Relaxed surfaces of Cs6K6Ta6Ge8Si4O45 (P3)

Miller indices refer to the conventional cell with roughly a = 5.6 Å, c = 43.8 Å. A slab's termination, or an adsorbate's site, needn't be the most stable one. Unless it was free, the lattice is the bulk crystal's, which may come from another functional.

A (0001) slab (12 Cs, 16 Ge, 12 K, 90 O, 8 Si and 12 Ta atoms), relaxed in r2SCAN with the first 122 atoms held:
150
Lattice="5.5573 0 0 0 9.6255 0 0 0 61.0958" pbc="T T F"
O 1.553 0.579 13.466
O 4.28 1.055 13.466
O 2.503 3.178 13.466
O 4.332 5.392 13.466
O 1.501 5.868 13.466
O 5.282 7.991 13.466
Ge 0 0 13.962
Ge 2.779 4.813 13.962
O 0 0 15.728
O 2.779 4.813 15.728
Cs 2.779 1.604 16.118
Cs 0 6.417 16.118
Ge 0 0 17.489
Ge 2.779 4.813 17.489
O 0.272 1.635 17.971
O 4.059 3.76 17.971
O 1.227 4.231 17.971
O 3.05 6.448 17.971
O 1.28 8.573 17.971
O 4.006 9.043 17.971
Ta 0 3.208 19.137
Ta 2.779 8.021 19.137
O 4.336 2.168 20.273
O 1.512 2.671 20.273
O 5.267 4.786 20.273
O 1.557 6.981 20.273
O 4.29 7.484 20.273
O 2.488 9.599 20.273
Ge 2.779 1.604 20.886
Ge 0 6.417 20.886
K 0 0 21.518
K 2.779 4.813 21.518
O 2.779 1.604 22.583
O 0 6.417 22.583
Cs 0 3.208 23.349
Cs 2.779 8.021 23.349
O 0 0 24.023
O 2.779 4.813 24.023
K 2.779 1.604 25.209
K 0 6.417 25.209
Ge 0 0 25.721
Ge 2.779 4.813 25.721
O 0.087 1.647 26.314
O 4.162 3.914 26.314
O 1.308 4.065 26.314
O 2.866 6.46 26.314
O 1.383 8.726 26.314
O 4.087 8.877 26.314
Ta 0 3.208 27.496
Ta 2.779 8.021 27.496
O 2.726 0.051 28.604
O 4.15 2.335 28.604
O 1.46 2.426 28.604
O 5.505 4.864 28.604
O 1.371 7.148 28.604
O 4.239 7.239 28.604
Si 2.779 1.604 29.078
Si 0 6.417 29.078
O 2.779 1.604 30.726
O 0 6.417 30.726
Cs 0 3.208 31.222
Cs 2.779 8.021 31.222
Si 2.779 1.604 32.359
Si 0 6.417 32.359
O 1.436 0.83 32.839
O 4.12 0.829 32.839
O 2.779 3.154 32.839
O 1.342 5.641 32.839
O 4.215 5.643 32.839
O 0.001 7.967 32.839
Ta 0 0 33.952
Ta 2.779 4.813 33.952
O 5.556 1.573 35.108
O 1.417 4.025 35.108
O 4.142 4.027 35.108
O 2.777 6.386 35.108
O 1.363 8.84 35.108
O 4.196 8.838 35.108
Ge 0 3.208 35.754
Ge 2.779 8.021 35.754
K 2.779 1.604 36.191
K 0 6.417 36.191
O 0 3.208 37.442
O 2.779 8.021 37.442
Cs 0 0 38.121
Cs 2.779 4.813 38.121
O 2.779 1.604 38.727
O 0 6.417 38.727
K 0 3.208 40.038
K 2.779 8.021 40.038
Ge 2.779 1.604 40.422
Ge 0 6.417 40.422
O 1.355 0.781 41.036
O 4.203 0.783 41.036
O 2.777 3.249 41.036
O 1.425 5.596 41.036
O 4.134 5.593 41.036
O 5.556 8.061 41.036
Ta 0 0 42.215
Ta 2.779 4.813 42.215
O 0.001 1.656 43.325
O 1.344 3.986 43.325
O 4.212 3.984 43.325
O 2.78 6.469 43.325
O 1.434 8.797 43.325
O 4.123 8.798 43.325
Si 0 3.208 43.802
Si 2.779 8.021 43.802
O 0 3.208 45.45
O 2.779 8.021 45.45
Cs 0 0 45.941
Cs 2.779 4.813 45.941
Si 0 3.208 47.083
Si 2.779 8.021 47.083
O 1.344 2.435 47.561
O 4.216 2.431 47.561
O 5.555 4.759 47.561
O 1.437 7.244 47.561
O 4.122 7.248 47.561
O 2.777 9.572 47.561
Ta 2.779 1.604 48.673
Ta 0 6.417 48.673
Cs 5.55 6.31 8.448
K 2.761 2.177 8.796
O 5.553 3.127 8.827
O 2.77 8.023 8.805
K 5.536 0.015 10.424
Ge 0.002 3.246 10.537
Ge 2.77 7.99 10.51
O 2.971 0.041 11.114
O 1.293 2.189 11.141
O 4.045 2.562 11.142
O 0.254 4.867 11.123
O 4.116 7.052 11.136
O 1.227 7.44 11.148
Ta 2.776 1.618 12.301
Ta 0.001 6.403 12.297
O 1.426 0.813 49.837
O 4.127 0.806 49.838
O 2.783 3.189 49.763
O 1.378 5.635 49.826
O 4.178 5.638 49.828
O 0.003 8.011 49.861
Ge 0 0.029 50.512
Ge 2.779 4.791 50.499
K 2.777 7.961 50.566
K 0.001 3.303 50.694
O 0 0.287 52.188
O 2.775 4.52 52.16
Cs 2.78 1.614 52.818

A (01-12) slab (18 Cs, 24 Ge, 18 K, 135 O, 12 Si and 18 Ta atoms), relaxed in r2SCAN with the first 75 atoms held:
225
Lattice="5.5573 0 0 0 45.7401 0 0 0 29.9933" pbc="T T F"
O 3.05 2.865 12.928
Ge 2.779 10.785 12.895
Ge 2.779 25.832 12.938
Ge 2.779 41.032 12.948
O 2.779 18.093 13.019
O 2.777 33.161 13.056
Cs 0 1.06 13.347
O 2.779 9.126 13.252
Cs 0 16.501 13.306
O 2.779 24.176 13.295
Cs 0 31.566 13.345
O 2.779 39.366 13.307
O 1.219 41.724 13.388
O 1.308 11.523 13.501
O 4.162 11.555 13.649
O 1.355 26.606 13.614
O 4.203 26.606 13.611
K 2.779 6.677 13.779
K 2.779 21.697 13.828
K 2.779 36.864 13.845
O 4.057 41.827 13.864
O 5.267 5.465 14.067
Ta 0 12.859 14.09
O 5.556 20.644 14.087
Ta 0 27.923 14.129
O 0.004 35.715 14.128
Ta 0 43.078 14.149
O 1.501 44.323 14.442
Ge 2.779 2.738 14.627
O 1.46 14.107 14.621
Si 2.779 17.95 14.635
O 4.15 14.126 14.71
O 1.434 29.183 14.706
O 4.123 29.182 14.704
Si 2.779 33.02 14.673
O 4.332 44.423 14.908
O 2.779 1.017 14.998
Cs 0 8.805 14.962
O 2.779 16.354 14.978
Cs 0 23.921 14.99
O 2.779 31.423 15.016
Cs 0 39.05 15.016
O 1.227 3.331 15.095
Si 2.779 14.743 15.325
O 1.436 18.582 15.291
O 4.12 18.583 15.292
O 4.122 33.65 15.328
O 1.437 33.65 15.332
Si 2.779 29.812 15.363
Ge 2.779 45.031 15.369
O 4.059 3.43 15.555
Ta 0 4.686 15.849
O 0.087 12.032 15.865
Ta 0 19.845 15.868
O 5.556 27.1 15.906
Ta 0 34.912 15.907
O 0.281 42.271 15.928
O 1.512 5.911 16.135
K 2.779 10.96 16.139
K 2.779 26.132 16.155
K 2.779 41.145 16.206
O 1.363 21.14 16.392
O 4.196 21.141 16.395
O 1.358 36.211 16.433
O 4.195 36.21 16.426
O 4.336 6.016 16.627
O 2.779 8.394 16.692
O 2.779 23.595 16.702
O 2.779 38.651 16.743
O 2.726 14.606 16.943
Ge 2.779 6.734 17.049
O 2.78 29.673 16.981
Ge 2.779 21.944 17.057
Ge 2.779 36.999 17.098
O 2.503 44.889 17.072
Cs 2.74 17.038 7.657
Cs 2.734 32.001 7.743
Cs 2.723 0.989 7.818
O 1.715 42.485 7.845
O 1.654 11.178 8.15
O 0.005 1.972 8.163
O 1.681 26.202 8.211
O 5.518 17.353 8.348
O 4.231 11.351 8.357
Ge 0.14 25.43 8.429
O 4.242 26.359 8.44
O 5.515 32.404 8.391
O 4.292 41.258 8.42
Ge 0.128 10.46 8.503
Ge 0.41 41.626 8.668
K 5.545 4.551 8.849
O 0.1 23.884 9.045
O 0.079 8.922 9.118
K 0.047 19.953 9.068
K 0.027 34.957 9.111
O 2.672 4.271 9.342
O 1.466 40.384 9.279
O 2.787 19.537 9.366
O 2.777 34.632 9.416
Ta 2.86 42.037 9.45
Ta 2.788 12.067 9.575
Ta 2.798 27.112 9.612
Ge 5.49 1.596 9.823
O 3.691 43.691 9.778
Si 5.489 16.989 9.889
Si 5.489 32.052 9.936
O 1.17 12.968 10.003
O 4.038 13.403 10.006
O 1.206 28.073 10.004
O 0.297 45.544 9.986
O 4.068 28.44 10.055
O 0.659 42.677 10.14
Cs 2.823 7.261 10.209
O 0.219 15.372 10.16
Cs 2.867 22.572 10.218
O 0.202 30.447 10.223
Cs 2.808 37.676 10.384
O 3.921 1.904 10.515
Si 5.5 13.889 10.647
O 4.041 17.304 10.578
O 4.048 32.405 10.621
O 1.143 17.727 10.703
Si 5.524 28.942 10.679
O 1.145 32.806 10.736
Ge 5.225 44.097 10.66
O 1.181 2.348 10.787
Ta 2.776 3.511 11.013
O 2.893 10.944 11.03
Ta 2.783 18.79 11.056
O 2.838 25.99 11.078
Ta 2.779 33.87 11.102
O 3.142 41.335 11.176
O 4.415 4.65 11.334
O 4.366 19.894 11.551
O 4.35 35.007 11.598
K 0.007 24.835 11.719
K 0.036 40.016 11.677
K 5.54 9.579 11.751
O 1.629 20.321 11.752
O 1.629 35.4 11.808
O 1.639 4.967 11.886
O 5.459 7.199 11.933
O 5.37 22.482 11.999
O 5.424 37.575 11.957
O 5.467 13.617 12.209
O 5.53 28.67 12.243
Ge 0.025 5.528 12.297
Ge 0.056 20.826 12.323
O 5.125 43.935 12.338
Ge 0.056 35.916 12.365
Ge 5.524 11.772 17.636
O 0.322 3.989 17.684
O 0.086 10.065 17.733
O 0.012 19.141 17.718
Ge 5.53 26.843 17.683
Ge 5.51 42.093 17.698
O 0.109 25.142 17.809
O 0.007 34.209 17.751
O 0.004 40.378 17.832
Cs 2.804 1.823 18.014
Cs 2.803 17.228 17.966
Cs 2.814 32.3 18.008
O 3.89 42.646 17.995
O 3.939 12.3 18.085
O 3.974 27.379 18.2
K 0.025 7.802 18.316
K 5.546 22.883 18.326
K 0 38.1 18.316
O 1.33 27.592 18.422
O 1.285 12.505 18.462
O 1.193 42.808 18.667
O 2.552 6.506 18.876
O 2.773 21.731 18.915
Ta 2.808 13.745 18.971
Ta 2.806 28.828 19.022
O 2.779 36.813 18.951
Ta 2.798 44.039 19.035
O 4.329 45.242 19.149
O 4.345 14.952 19.2
Ge 0.131 3.577 19.346
Si 0.009 18.781 19.283
O 4.336 30.039 19.279
Si 0.017 33.864 19.321
O 1.45 15.104 19.4
O 1.439 30.187 19.414
O 5.533 17.237 19.536
O 5.329 1.951 19.598
O 5.537 32.322 19.584
O 1.555 45.464 19.582
Cs 2.694 10.122 19.782
Cs 2.706 25.215 19.818
Cs 2.758 40.411 19.809
O 4.395 4.637 19.945
O 1.381 19.443 19.926
O 4.225 19.504 19.926
O 1.394 34.528 19.947
Si 0.033 15.624 20.036
O 4.238 34.589 19.969
O 1.679 3.993 20.133
Si 0.041 30.709 20.087
Ge 5.545 0.22 20.21
Ta 2.765 5.489 20.418
Ta 2.775 20.626 20.4
Ta 2.786 35.711 20.437
O 2.935 12.918 20.577
O 2.874 28.01 20.637
O 3.044 43.161 20.607
O 5.425 8.713 20.932
O 0.005 38.926 20.941
O 5.502 23.865 20.987
O 1.26 6.239 21.498
Ge 5.383 7.166 21.515
K 0.074 12.96 21.479
Ge 5.517 22.312 21.546
K 0.018 28.05 21.55
Ge 5.545 37.389 21.544
K 0.152 43.222 21.536
O 5.491 15.446 21.581
O 1.444 21.462 21.637
O 5.53 30.535 21.633
O 4.04 21.455 21.708
O 1.456 36.519 21.691
O 4.051 36.567 21.728
O 3.865 6.414 21.819
O 5.36 45.727 21.85

A (01-12) slab (18 Cs, 24 Ge, 18 K, 135 O, 12 Si and 18 Ta atoms), relaxed in r2SCAN with the first 75 atoms held:
225
Lattice="5.5573 0 0 0 45.7401 0 0 0 29.9933" pbc="T T F"
O 3.05 2.865 12.928
Ge 2.779 10.785 12.895
Ge 2.779 25.832 12.938
Ge 2.779 41.032 12.948
O 2.779 18.093 13.019
O 2.777 33.161 13.056
Cs 0 1.06 13.347
O 2.779 9.126 13.252
Cs 0 16.501 13.306
O 2.779 24.176 13.295
Cs 0 31.566 13.345
O 2.779 39.366 13.307
O 1.219 41.724 13.388
O 1.308 11.523 13.501
O 4.162 11.555 13.649
O 1.355 26.606 13.614
O 4.203 26.606 13.611
K 2.779 6.677 13.779
K 2.779 21.697 13.828
K 2.779 36.864 13.845
O 4.057 41.827 13.864
O 5.267 5.465 14.067
Ta 0 12.859 14.09
O 5.556 20.644 14.087
Ta 0 27.923 14.129
O 0.004 35.715 14.128
Ta 0 43.078 14.149
O 1.501 44.323 14.442
Ge 2.779 2.738 14.627
O 1.46 14.107 14.621
Si 2.779 17.95 14.635
O 4.15 14.126 14.71
O 1.434 29.183 14.706
O 4.123 29.182 14.704
Si 2.779 33.02 14.673
O 4.332 44.423 14.908
O 2.779 1.017 14.998
Cs 0 8.805 14.962
O 2.779 16.354 14.978
Cs 0 23.921 14.99
O 2.779 31.423 15.016
Cs 0 39.05 15.016
O 1.227 3.331 15.095
Si 2.779 14.743 15.325
O 1.436 18.582 15.291
O 4.12 18.583 15.292
O 4.122 33.65 15.328
O 1.437 33.65 15.332
Si 2.779 29.812 15.363
Ge 2.779 45.031 15.369
O 4.059 3.43 15.555
Ta 0 4.686 15.849
O 0.087 12.032 15.865
Ta 0 19.845 15.868
O 5.556 27.1 15.906
Ta 0 34.912 15.907
O 0.281 42.271 15.928
O 1.512 5.911 16.135
K 2.779 10.96 16.139
K 2.779 26.132 16.155
K 2.779 41.145 16.206
O 1.363 21.14 16.392
O 4.196 21.141 16.395
O 1.358 36.211 16.433
O 4.195 36.21 16.426
O 4.336 6.016 16.627
O 2.779 8.394 16.692
O 2.779 23.595 16.702
O 2.779 38.651 16.743
O 2.726 14.606 16.943
Ge 2.779 6.734 17.049
O 2.78 29.673 16.981
Ge 2.779 21.944 17.057
Ge 2.779 36.999 17.098
O 2.503 44.889 17.072
Cs 2.762 17.172 7.61
Cs 2.721 0.998 7.807
O 1.724 42.505 7.858
Cs 2.71 31.261 8.097
O 0.005 1.979 8.165
O 1.649 11.192 8.162
Ge 0.268 25.243 8.163
O 5.538 17.373 8.349
O 1.812 26.187 8.25
O 4.224 11.356 8.36
O 5.506 32.285 8.397
O 4.312 41.28 8.411
Ge 0.124 10.472 8.506
Ge 0.423 41.646 8.681
K 5.539 4.561 8.838
O 0.386 23.714 8.887
O 4.466 26.137 8.89
K 0.016 34.839 8.963
O 0.079 8.933 9.119
K 0.076 20.044 9.064
O 2.665 4.281 9.343
O 1.483 40.407 9.288
O 2.797 19.56 9.362
O 2.775 34.676 9.431
Ta 2.881 42.039 9.451
Ta 2.789 12.084 9.583
Ta 2.882 27.045 9.615
Ge 5.487 1.606 9.825
O 3.681 43.707 9.786
Si 5.502 17.027 9.893
O 1.183 12.995 10.013
O 4.05 13.402 10.019
O 1.308 28.114 10.016
O 4.125 28.488 9.961
Si 5.494 32.028 9.959
O 0.289 45.554 9.996
Cs 2.823 7.283 10.207
O 0.207 15.399 10.185
Cs 2.939 22.647 10.183
O 0.649 42.69 10.151
O 0.254 30.457 10.328
Cs 2.841 37.599 10.337
O 3.916 1.916 10.514
O 4.059 17.35 10.585
O 4.05 32.409 10.631
Si 5.506 13.913 10.656
O 1.161 17.748 10.708
Si 0.016 28.905 10.661
O 1.14 32.841 10.723
Ge 5.216 44.108 10.668
O 1.177 2.359 10.792
Ta 2.772 3.52 11.012
O 2.888 10.951 11.036
Ta 2.793 18.834 11.054
O 2.785 25.987 11.131
Ta 2.782 33.878 11.087
O 3.157 41.349 11.178
O 4.414 4.659 11.334
K 0.012 24.919 11.495
O 4.36 19.953 11.561
O 4.373 35.005 11.581
K 5.54 9.592 11.746
O 1.625 20.346 11.748
K 0.046 39.986 11.669
O 1.662 35.42 11.844
O 1.639 4.975 11.892
O 5.458 7.209 11.944
O 5.401 22.546 12.048
O 5.423 37.579 11.988
O 5.473 13.614 12.217
O 5.517 28.624 12.238
Ge 0.024 5.536 12.296
Ge 0.062 20.882 12.322
O 5.121 43.946 12.347
Ge 0.07 35.91 12.355
Ge 5.523 11.781 17.631
O 0.32 3.975 17.686
O 0.012 19.135 17.729
Ge 5.522 26.872 17.672
Ge 5.51 42.103 17.696
O 0.094 10.076 17.754
O 0.012 34.208 17.765
Cs 2.804 17.259 17.95
O 0.133 25.184 17.882
O 0.016 40.393 17.86
Cs 2.819 1.835 18.003
Cs 2.827 32.329 17.984
O 3.888 42.656 17.995
O 3.935 12.306 18.08
O 3.954 27.396 18.19
K 0.025 7.807 18.309
K 5.544 22.905 18.295
K 0.001 38.098 18.302
O 1.268 12.53 18.472
O 1.274 27.671 18.458
O 1.18 42.839 18.67
O 2.552 6.509 18.877
O 2.771 21.735 18.921
Ta 2.808 13.753 18.956
Ta 2.802 28.841 19
O 2.772 36.831 18.956
Ta 2.796 44.042 19.027
O 4.332 45.25 19.147
O 4.35 14.959 19.199
Si 0.009 18.794 19.294
O 4.349 30.055 19.273
Si 0.025 33.886 19.335
Ge 0.135 3.582 19.352
O 1.459 15.124 19.405
O 1.464 30.247 19.428
O 5.314 1.965 19.646
O 5.526 17.248 19.564
O 5.513 32.35 19.639
O 1.567 45.49 19.583
Cs 2.7 10.123 19.771
Cs 2.706 25.212 19.791
Cs 2.753 40.399 19.795
O 4.405 4.651 19.949
O 1.383 19.445 19.941
O 4.225 19.512 19.94
Si 0.036 15.636 20.024
O 1.417 34.527 19.954
O 4.263 34.64 19.988
O 1.69 3.993 20.129
Si 0.047 30.728 20.072
Ge 5.551 0.224 20.198
Ta 2.769 5.494 20.418
Ta 2.774 20.639 20.407
Ta 2.786 35.734 20.444
O 2.936 12.925 20.563
O 2.878 28.032 20.62
O 3.04 43.168 20.601
O 5.438 8.715 20.927
O 0 38.948 20.932
O 5.504 23.881 20.976
K 0.088 12.924 21.396
K 0.046 27.981 21.391
O 1.261 6.234 21.5
Ge 5.388 7.169 21.512
Ge 5.516 22.329 21.541
Ge 5.529 37.413 21.544
K 0.146 43.183 21.489
O 5.494 15.422 21.573
O 1.441 21.475 21.641
O 5.532 30.498 21.623
O 4.039 21.474 21.711
O 1.432 36.53 21.682
O 3.865 6.426 21.818
O 4.026 36.612 21.75
O 5.369 45.701 21.843

A (0001) slab (12 Cs, 16 Ge, 12 K, 90 O, 8 Si and 12 Ta atoms), relaxed in r2SCAN with the first 120 atoms held:
150
Lattice="5.5573 0 0 0 9.6255 0 0 0 61.0958" pbc="T T F"
O 0.001 1.656 13.394
O 1.344 3.986 13.394
O 4.212 3.984 13.394
O 2.78 6.469 13.394
O 1.434 8.797 13.394
O 4.123 8.798 13.394
Si 0 3.208 13.871
Si 2.779 8.021 13.871
O 0 3.208 15.519
O 2.779 8.021 15.519
Cs 0 0 16.01
Cs 2.779 4.813 16.01
Si 0 3.208 17.152
Si 2.779 8.021 17.152
O 1.344 2.435 17.63
O 4.216 2.431 17.63
O 5.555 4.759 17.63
O 1.437 7.244 17.63
O 4.122 7.248 17.63
O 2.777 9.572 17.63
Ta 2.779 1.604 18.742
Ta 0 6.417 18.742
O 1.417 0.823 19.902
O 4.136 0.816 19.902
O 2.783 3.174 19.902
O 1.358 5.628 19.902
O 4.195 5.636 19.902
O 0.004 7.987 19.902
Ge 0 0 20.531
Ge 2.779 4.813 20.531
K 0 3.208 21.084
K 2.779 8.021 21.084
O 0 0 22.222
O 2.779 4.813 22.222
Cs 2.779 1.604 22.975
Cs 0 6.417 22.975
O 0 3.208 23.644
O 2.779 8.021 23.644
K 0 0 24.773
K 2.779 4.813 24.773
Ge 0 3.208 25.347
Ge 2.779 8.021 25.347
O 3.06 0.035 25.932
O 1.279 2.146 25.932
O 3.998 2.632 25.932
O 0.281 4.847 25.932
O 4.057 6.959 25.932
O 1.219 7.445 25.932
Ta 2.779 1.604 27.096
Ta 0 6.417 27.096
O 1.553 0.579 28.251
O 4.28 1.055 28.251
O 2.503 3.178 28.251
O 4.332 5.392 28.251
O 1.501 5.868 28.251
O 5.282 7.991 28.251
Ge 0 0 28.747
Ge 2.779 4.813 28.747
O 0 0 30.513
O 2.779 4.813 30.513
Cs 2.779 1.604 30.903
Cs 0 6.417 30.903
Ge 0 0 32.274
Ge 2.779 4.813 32.274
O 0.272 1.635 32.756
O 4.059 3.76 32.756
O 1.227 4.231 32.756
O 3.05 6.448 32.756
O 1.28 8.573 32.756
O 4.006 9.043 32.756
Ta 0 3.208 33.922
Ta 2.779 8.021 33.922
O 4.336 2.168 35.058
O 1.512 2.671 35.058
O 5.267 4.786 35.058
O 1.557 6.981 35.058
O 4.29 7.484 35.058
O 2.488 9.599 35.058
Ge 2.779 1.604 35.671
Ge 0 6.417 35.671
K 0 0 36.303
K 2.779 4.813 36.303
O 2.779 1.604 37.368
O 0 6.417 37.368
Cs 0 3.208 38.134
Cs 2.779 8.021 38.134
O 0 0 38.808
O 2.779 4.813 38.808
K 2.779 1.604 39.994
K 0 6.417 39.994
Ge 0 0 40.506
Ge 2.779 4.813 40.506
O 0.087 1.647 41.099
O 4.162 3.914 41.099
O 1.308 4.065 41.099
O 2.866 6.46 41.099
O 1.383 8.726 41.099
O 4.087 8.877 41.099
Ta 0 3.208 42.281
Ta 2.779 8.021 42.281
O 2.726 0.051 43.389
O 4.15 2.335 43.389
O 1.46 2.426 43.389
O 5.505 4.864 43.389
O 1.371 7.148 43.389
O 4.239 7.239 43.389
Si 2.779 1.604 43.863
Si 0 6.417 43.863
O 2.779 1.604 45.511
O 0 6.417 45.511
Cs 0 3.208 46.007
Cs 2.779 8.021 46.007
Si 2.779 1.604 47.143
Si 0 6.417 47.143
O 1.436 0.83 47.624
O 4.12 0.829 47.624
O 2.779 3.154 47.624
O 1.342 5.641 47.624
O 4.215 5.643 47.624
O 0.001 7.967 47.624
Cs 0 9.624 8.132
O 2.779 1.297 8.77
O 0 6.722 8.791
K 2.778 7.93 10.237
Ge 2.779 1.562 10.446
K 0 3.257 10.401
Ge 0 6.445 10.453
O 1.346 0.792 11.115
O 4.213 0.795 11.115
O 2.778 3.219 11.073
O 1.403 5.589 11.103
O 4.155 5.587 11.103
O 5.556 8.044 11.185
Ta 2.779 4.807 12.241
Ta 0 9.623 12.285
Ta 2.779 4.816 48.712
Ta 0 0.005 48.756
O 2.778 6.401 49.813
O 5.557 1.598 49.928
O 1.43 4.019 49.887
O 4.128 4.02 49.887
O 1.379 8.849 49.9
O 4.178 8.848 49.9
K 2.779 1.554 50.615
Ge 0 3.251 50.567
Ge 2.779 7.993 50.564
K 0 6.508 50.764
O 0 3.514 52.243
O 2.779 7.715 52.224
Cs 2.779 4.817 52.877

A (01-12) slab (18 Cs, 24 Ge, 18 K, 135 O, 12 Si and 18 Ta atoms), relaxed in r2SCAN with the first 128 atoms held:
225
Lattice="5.5573 0 0 0 45.7401 0 0 0 33.4627" pbc="T T F"
O 4.059 3.43 12.585
Ta 0 4.686 12.879
O 0.087 12.032 12.895
Ta 0 19.845 12.898
O 5.556 27.1 12.936
Ta 0 34.912 12.937
O 0.281 42.271 12.958
O 1.512 5.911 13.165
K 2.779 10.96 13.17
K 2.779 26.132 13.186
K 2.779 41.145 13.236
O 1.363 21.14 13.423
O 4.196 21.141 13.425
O 1.358 36.211 13.464
O 4.195 36.21 13.457
O 4.336 6.016 13.657
O 2.779 8.394 13.722
O 2.779 23.595 13.732
O 2.779 38.651 13.773
O 2.726 14.606 13.973
O 2.78 29.673 14.011
Ge 2.779 6.734 14.079
Ge 2.779 21.944 14.087
Ge 2.779 36.999 14.129
O 2.503 44.889 14.102
Ge 0 11.798 14.63
O 0.272 3.878 14.663
Ge 0 26.845 14.673
Ge 0 42.044 14.683
O 0.001 19.106 14.754
O 5.555 34.173 14.792
O 0 10.139 14.987
Cs 2.779 17.514 15.041
O 0 25.188 15.03
O 0 40.379 15.042
Cs 2.779 2.073 15.083
Cs 2.779 32.579 15.08
O 3.998 42.737 15.124
O 4.087 12.536 15.237
O 1.425 27.618 15.346
O 4.134 27.619 15.349
O 1.383 12.568 15.384
K 0 7.69 15.515
K 0 22.709 15.563
K 0 37.876 15.581
O 1.279 42.839 15.599
O 2.488 6.478 15.802
Ta 2.779 13.871 15.825
O 2.777 21.657 15.822
Ta 2.779 28.936 15.864
O 2.783 36.728 15.863
Ta 2.779 44.091 15.884
O 4.28 45.336 16.177
Ge 0 3.75 16.363
O 1.371 15.138 16.445
O 4.239 15.119 16.357
Si 0 18.963 16.37
O 1.344 30.195 16.439
O 4.212 30.196 16.441
Si 0 34.033 16.408
O 1.553 45.436 16.643
O 0 2.03 16.733
Cs 2.779 9.817 16.698
O 0 17.367 16.714
Cs 2.779 24.934 16.726
O 4.006 4.344 16.83
O 0 32.436 16.752
Cs 2.779 40.063 16.751
O 1.342 19.595 17.027
O 4.215 19.595 17.026
Ge 0 0.303 17.105
Si 0 15.756 17.06
Si 0 30.825 17.098
O 1.344 34.663 17.064
O 4.216 34.663 17.067
O 1.28 4.443 17.29
Ta 2.779 5.699 17.584
O 2.866 13.044 17.6
Ta 2.779 20.858 17.603
O 2.777 28.112 17.641
Ta 2.779 35.924 17.642
O 3.06 43.284 17.663
O 4.29 6.923 17.87
K 0 11.973 17.875
K 0 27.145 17.891
K 0 42.158 17.941
O 1.417 22.153 18.13
O 4.142 22.153 18.128
O 1.417 37.223 18.162
O 4.136 37.224 18.169
O 1.557 7.029 18.362
O 0 9.406 18.427
O 0 24.608 18.437
O 0 39.664 18.478
O 5.505 15.619 18.678
O 0.001 30.685 18.716
O 5.282 0.162 18.807
Ge 0 7.747 18.784
Ge 0 22.957 18.792
Ge 0 38.011 18.834
Ge 2.779 12.811 19.335
O 3.05 4.891 19.368
Ge 2.779 27.858 19.378
Ge 2.779 43.057 19.388
O 2.779 20.119 19.459
O 2.777 35.186 19.497
O 2.779 11.151 19.692
Cs 0 18.527 19.746
O 2.779 26.201 19.735
O 2.779 41.392 19.747
Cs 0 3.086 19.788
Cs 0 33.591 19.785
O 1.219 43.75 19.829
O 1.308 13.549 19.942
O 4.162 13.58 20.089
O 1.355 28.632 20.054
O 4.203 28.631 20.051
K 2.779 8.703 20.219
K 2.779 23.722 20.268
K 2.779 38.889 20.286
O 4.057 43.852 20.304
O 5.267 7.491 20.507
Ta 0 14.884 20.53
O 5.556 22.669 20.527
Ta 0 29.949 20.569
O 0.004 37.741 20.568
Ta 0 45.104 20.589
O 1.501 0.608 20.882
Cs 5.509 41.836 7.338
K 5.324 11.407 7.916
K 5.279 26.518 7.939
O 2.708 11.424 8.112
O 2.665 26.533 8.132
O 2.826 41.796 8.251
Cs 0.024 16.814 9.66
Cs 0.028 31.893 9.684
Ge 2.437 11.485 9.786
Ge 2.388 26.623 9.803
O 3.248 2.528 9.929
O 2.814 17.908 9.893
O 0.921 27.818 9.946
O 2.82 32.96 9.933
Ge 2.49 41.631 9.907
O 0.958 12.657 9.955
O 0.806 42.497 10.102
K 0.032 1.384 10.449
O 3.934 12.176 10.619
O 3.909 27.275 10.631
O 1.998 10.185 10.786
O 1.903 25.362 10.828
O 2.31 40.195 10.79
O 3.734 42.558 10.92
Ta 5.391 13.149 11.392
Si 2.767 18.085 11.439
Ta 5.368 28.229 11.421
Ge 2.763 2.813 11.502
Si 2.765 33.152 11.478
Ta 5.384 43.34 11.46
O 1.298 44.637 11.55
O 1.177 3.672 11.73
O 4.078 14.577 11.668
O 4.08 29.67 11.686
O 1.289 14.456 11.806
O 4.257 44.986 11.806
O 1.296 29.486 11.891
Cs 5.465 39.03 11.912
Cs 5.509 8.779 12.023
O 1.392 18.888 11.981
O 1.393 33.96 12.01
O 4.142 18.824 12.063
Cs 5.47 23.887 12.053
O 4.139 33.879 12.107
O 2.276 1.303 12.347
O 2.657 16.668 12.279
O 2.631 31.733 12.322
Si 2.679 15.035 12.417
Ge 2.642 45.324 12.42
Si 2.684 30.105 12.458
O 2.87 2.876 21.056
Ge 2.903 4.648 21.091
O 2.697 18.133 21.125
Si 2.74 19.743 21.071
O 2.839 33.192 21.148
Si 2.809 34.803 21.105
O 1.435 15.899 21.267
O 4.18 16 21.264
O 1.411 31.015 21.274
O 4.15 30.985 21.306
O 1.35 5.28 21.508
O 4.345 0.487 21.556
O 1.378 20.423 21.613
O 4.152 20.239 21.721
O 1.403 35.323 21.748
O 4.176 35.471 21.662
Cs 5.289 25.925 21.808
Cs 0.171 40.976 21.815
Ge 2.768 1.338 21.94
O 4.362 5.042 21.95
Si 2.783 16.657 21.938
Si 2.782 31.725 21.988
Ta 5.437 21.658 22.127
Ta 0.033 6.671 22.244
Ta 0.096 36.722 22.163
O 1.337 8.188 22.376
O 2.227 24.694 22.612
O 3.202 39.825 22.656
O 3.988 22.593 22.89
O 1.523 37.656 22.971
O 4.009 7.382 23.111
O 4.458 37.431 23.433
O 2.362 1.527 23.549
O 2.788 16.697 23.479
O 1.044 22.291 23.46
O 2.758 31.769 23.516
Ge 2.529 23.416 23.694
Ge 2.971 38.522 23.731
Ge 2.323 7.643 23.777
K 0.769 3.546 23.932
O 1.101 6.277 23.911
Cs 5.189 9.732 25.002
O 2.441 8.669 25.102
O 2.791 23.459 25.362
O 2.756 38.558 25.407
K 5.395 23.082 25.761
K 0.137 38.092 25.78
